Relaxed structures: Fm-3m Cu(110) on F-43m ScNiSb(110)

3 cells of Cu(110) on 1 of ScNiSb(110), with [1-1-2] along [1-10]; the film is strained by −1.9% and −1.9% in the plane and +1.9% along its normal. The learned potential PET-MAD placed the film on the substrate, for up to three pairs of terminations. DFT then relaxed up to 6 Å on each side of the interface, with the rest of the substrate held and the rest of the film rigid, and the same atoms of each slab alone.

The interface (30 Cu, 11 Ni, 11 Sb and 11 Sc atoms), relaxed in r2SCAN+rVV10:
63
Lattice="4.2891 0 0 0 6.0657 0 0 0 48" pbc="T T F"
Sb 0 3.015 6.574
Sc 0.001 6.031 6.777
Ni 2.144 4.454 6.877
Sc 2.147 3.027 8.827
Sb 2.144 0.01 8.856
Ni 0 1.508 8.871
Sc 0.002 0.001 10.992
Sb 4.288 3.034 10.99
Ni 2.144 4.547 10.992
Sb 2.145 0 13.118
Ni 0 1.516 13.118
Sc 2.145 3.033 13.118
Sc 0 0 15.262
Sb 0 3.033 15.262
Ni 2.145 4.549 15.262
Sb 2.145 0 17.407
Ni 0 1.516 17.407
Sc 2.145 3.033 17.407
Sc 0 0 19.551
Sb 0 3.033 19.551
Ni 2.145 4.549 19.551
Sb 2.145 0 21.696
Ni 0 1.516 21.696
Sc 2.145 3.033 21.696
Sb 0.001 3.026 23.816
Ni 2.147 4.55 23.828
Sc 0.004 6.052 23.843
Ni 0.008 1.484 25.936
Sc 2.143 3.023 25.928
Sb 2.152 0.001 26.002
Sb 4.27 3.092 27.939
Ni 2.154 4.581 28.11
Sc 0.01 0.043 28.235
Cu 2.222 0.011 30.099
Cu 3.631 2.029 30.149
Cu 0.838 4.06 30.156
Cu 0.073 0.019 31.342
Cu 1.506 2.023 31.381
Cu 2.948 4.069 31.359
Cu 3.643 2.038 32.639
Cu 0.788 4.059 32.647
Cu 2.221 0.019 32.655
Cu 0.076 0.017 33.914
Cu 1.498 2.037 33.927
Cu 2.93 4.059 33.915
Cu 2.22 0.013 35.188
Cu 3.647 2.036 35.185
Cu 0.787 4.059 35.189
Cu 0.074 0.014 36.468
Cu 1.504 2.036 36.468
Cu 2.933 4.058 36.468
Cu 2.218 0.014 37.727
Cu 3.648 2.036 37.727
Cu 0.789 4.058 37.727
Cu 0.075 0.017 38.988
Cu 1.505 2.039 38.988
Cu 2.935 4.061 38.988
Cu 2.218 0.015 40.292
Cu 3.648 2.037 40.292
Cu 0.788 4.059 40.292
Cu 0.072 0.014 41.467
Cu 1.502 2.036 41.467
Cu 2.932 4.058 41.467

The slab of F-43m ScNiSb(110) alone (11 Ni, 11 Sb and 11 Sc atoms), relaxed in r2SCAN+rVV10:
33
Lattice="4.2891 0 0 0 6.0657 0 0 0 35.84" pbc="T T F"
Sb 0 3.015 7.089
Sc 0.001 6.031 7.292
Ni 2.144 4.454 7.391
Sc 2.147 3.027 9.342
Sb 2.144 0.01 9.371
Ni 0 1.508 9.386
Sc 0.002 0.001 11.506
Sb 4.288 3.034 11.505
Ni 2.144 4.547 11.507
Sb 2.145 0 13.633
Ni 0 1.516 13.633
Sc 2.145 3.033 13.633
Sc 0 0 15.777
Sb 0 3.033 15.777
Ni 2.145 4.549 15.777
Sb 2.145 0 17.922
Ni 0 1.516 17.922
Sc 2.145 3.033 17.922
Sc 0 0 20.066
Sb 0 3.033 20.066
Ni 2.145 4.549 20.066
Sb 2.145 0 22.211
Ni 0 1.516 22.211
Sc 2.145 3.033 22.211
Ni 2.145 4.551 24.343
Sc 0 6.055 24.349
Sb 0 3.027 24.356
Sb 2.144 0.014 26.484
Ni 0 1.465 26.477
Sc 2.145 3.029 26.514
Ni 2.144 4.479 28.446
Sc 0 5.999 28.558
Sb 0 2.97 28.756

The strained slab of Fm-3m Cu(110) alone (30 Cu atoms), relaxed in r2SCAN+rVV10:
30
Lattice="4.2891 0 0 0 6.0657 0 0 0 25.6" pbc="T T F"
Cu 2.223 0.011 7.12
Cu 3.653 2.032 7.12
Cu 0.793 4.054 7.12
Cu 0.079 0.011 8.294
Cu 1.508 2.033 8.294
Cu 2.938 4.054 8.294
Cu 2.224 0.011 9.622
Cu 3.653 2.033 9.622
Cu 0.794 4.055 9.622
Cu 0.079 0.011 10.884
Cu 1.509 2.032 10.884
Cu 2.938 4.054 10.884
Cu 2.224 0.011 12.164
Cu 3.653 2.032 12.164
Cu 0.794 4.054 12.164
Cu 0.079 0.01 13.434
Cu 1.509 2.032 13.434
Cu 2.939 4.054 13.434
Cu 2.224 0.01 14.694
Cu 3.653 2.032 14.694
Cu 0.794 4.054 14.694
Cu 0.081 0.013 15.954
Cu 1.51 2.035 15.954
Cu 2.94 4.057 15.954
Cu 2.223 0.011 17.258
Cu 3.653 2.033 17.258
Cu 0.794 4.055 17.258
Cu 0.077 0.01 18.433
Cu 1.507 2.032 18.433
Cu 2.937 4.054 18.433
